Relaxed surfaces of Cu2MgSnTe4 (I-42m)

Miller indices refer to the conventional cell with roughly a = 6.3 Å, c = 12.4 Å. A slab's termination, or an adsorbate's site, needn't be the most stable one. Unless it was free, the lattice is the bulk crystal's, which may come from another functional.

A (001) slab (6 Cu, 3 Mg, 3 Sn and 12 Te atoms), relaxed in r2SCAN+rVV10:
24
Lattice="6.1972 0 0 0 6.1972 0 0 0 32.7684" pbc="T T F"
Te 4.461 1.422 8.478
Cu 0 3.099 8.503
Te 1.737 4.775 8.478
Mg 0 0 10.175
Sn 3.099 3.099 10.254
Te 1.525 1.548 11.966
Te 4.672 4.65 11.966
Cu 3.099 0 13.291
Cu 0 3.099 13.327
Te 4.641 1.547 14.656
Te 1.556 4.651 14.656
Sn 0 0 16.384
Mg 3.099 3.099 16.384
Te 1.556 1.547 18.112
Te 4.641 4.651 18.112
Cu 0 3.099 19.441
Cu 3.099 0 19.477
Te 4.672 1.548 20.802
Te 1.525 4.65 20.802
Sn 3.099 3.099 22.515
Mg 0 0 22.593
Te 1.737 1.422 24.29
Cu 0 3.099 24.266
Te 4.461 4.775 24.29

A (001) slab (6 Cu, 3 Mg, 3 Sn and 12 Te atoms), relaxed in r2SCAN+rVV10 with the first 12 atoms held:
24
Lattice="6.1972 0 0 0 6.1972 0 0 0 31.4217" pbc="T T F"
Te 1.551 1.551 11.963
Te 4.646 4.646 11.963
Cu 3.099 0 13.309
Cu 0 3.099 13.309
Te 4.65 1.548 14.656
Te 1.548 4.65 14.656
Mg 0 0 16.384
Sn 3.099 3.099 16.384
Te 1.548 1.548 18.112
Te 4.65 4.65 18.112
Cu 3.099 0 19.459
Cu 0 3.099 19.459
Cu 3.099 0 7.475
Cu 0 3.099 7.475
Te 4.481 1.716 8.331
Te 1.716 4.481 8.331
Sn 0 0 10.122
Mg 3.099 3.099 10.332
Te 4.654 1.543 20.789
Te 1.543 4.654 20.789
Sn 0 0 22.578
Mg 3.099 3.099 22.582
Te 1.528 1.528 24.241
Te 4.669 4.669 24.241

A (112) slab (6 Cu, 3 Mg, 3 Sn and 12 Te atoms), relaxed in r2SCAN+rVV10 with the first 8 atoms held:
24
Lattice="7.5511 0 0 0 8.7642 0 0 0 22.4602" pbc="T T F"
Te 1.058 2.189 10.729
Te 1.058 6.575 10.729
Te 5.145 4.382 10.948
Te 5.142 0 10.952
Mg 2.465 0 11.732
Cu 6.24 2.191 11.732
Sn 2.465 4.382 11.732
Cu 6.24 6.573 11.732
Te 3.641 2.17 7.145
Te 3.641 6.594 7.145
Te 0.18 0 7.323
Te 0.214 4.382 7.371
Sn 5.057 0 8.134
Cu 1.246 2.193 8.146
Mg 5.088 4.382 8.06
Cu 1.246 6.571 8.146
Mg 6.995 4.382 13.535
Te 5.796 2.066 14.307
Te 5.796 6.699 14.307
Te 2.076 0 14.526
Cu 3.317 2.164 14.524
Te 2.109 4.382 14.51
Cu 3.317 6.601 14.524
Sn 7.066 0 15.876

A (110) slab (6 Cu, 3 Mg, 3 Sn and 12 Te atoms), relaxed in r2SCAN+rVV10 with the first 8 atoms held:
24
Lattice="7.5511 0 0 -2.465 7.1374 0 0 0 25.2776" pbc="T T F"
Cu 3.776 0 11.544
Te 3.95 2.566 11.542
Cu -1.232 3.569 11.544
Te -1.058 6.135 11.547
Mg 0 0 13.735
Te -0.137 2.785 13.735
Sn 2.543 3.569 13.735
Te 2.409 6.358 13.735
Te 3.996 2.533 6.889
Te -1.11 6.172 7.098
Cu 3.434 0.286 7.759
Cu 5.936 3.798 7.759
Mg 2.73 3.436 9.116
Sn -2.444 7.122 9.306
Te -0.024 2.787 9.42
Te 2.444 6.25 9.42
Cu -1.211 3.611 15.943
Cu 1.278 7.103 15.943
Te 3.936 2.576 15.951
Te -1.124 6.182 15.971
Mg 2.043 3.925 17.52
Te -0.323 2.781 18.204
Te 2.352 6.535 18.204
Sn -2.405 7.095 18.411

A (101) slab (12 Cu, 6 Mg, 6 Sn and 24 Te atoms), relaxed in r2SCAN+rVV10 with the first 22 atoms held:
48
Lattice="7.5511 0 0 -2.465 11.3029 0 0 0 30.9231" pbc="T T F"
Te 0.134 1.637 12.09
Te 2.677 7.288 12.09
Mg 5.008 1.144 12.694
Mg 0 6.796 12.694
Te 3.601 3.475 13.299
Te -1.407 9.126 13.299
Cu 1.232 2.843 14.078
Cu 3.776 8.495 14.078
Te 0.137 5.037 14.854
Te 2.68 10.688 14.854
Sn 5.008 4.542 15.462
Sn 0 10.194 15.462
Te 1.058 1.225 16.069
Te 3.601 6.876 16.069
Cu 6.24 0.59 16.845
Cu 1.232 6.241 16.845
Te 5.142 2.781 17.624
Te 0.134 8.432 17.624
Mg 2.465 2.289 18.229
Mg 5.008 7.94 18.229
Te 1.058 4.619 18.833
Te 3.601 10.271 18.833
Te 1.251 7.882 7.609
Te 6.266 2.501 7.808
Te 2.722 4.08 9.105
Cu -0.646 7.474 9.127
Te 5.226 9.432 9.1
Cu 4.167 2.05 9.204
Mg 6.448 0.5 9.613
Sn 2.54 8.793 9.76
Sn 0.158 3.582 9.922
Te 1.179 11.276 10.544
Te 6.082 5.712 10.664
Cu -1.415 10.662 11.195
Cu 3.641 5.052 11.259
Cu 6.284 3.893 19.657
Cu 1.256 9.447 19.741
Te 2.718 0.478 20.313
Te 4.967 6.168 20.371
Sn 0.002 0.339 20.975
Sn 2.265 5.448 21.189
Mg 3.517 8.687 21.27
Cu 3.76 2.212 21.781
Te 6.211 2.583 21.822
Te 0.996 7.892 21.846
Cu -1.524 7.955 21.781
Te 5.099 9.871 23.132
Te 2.513 3.805 23.261
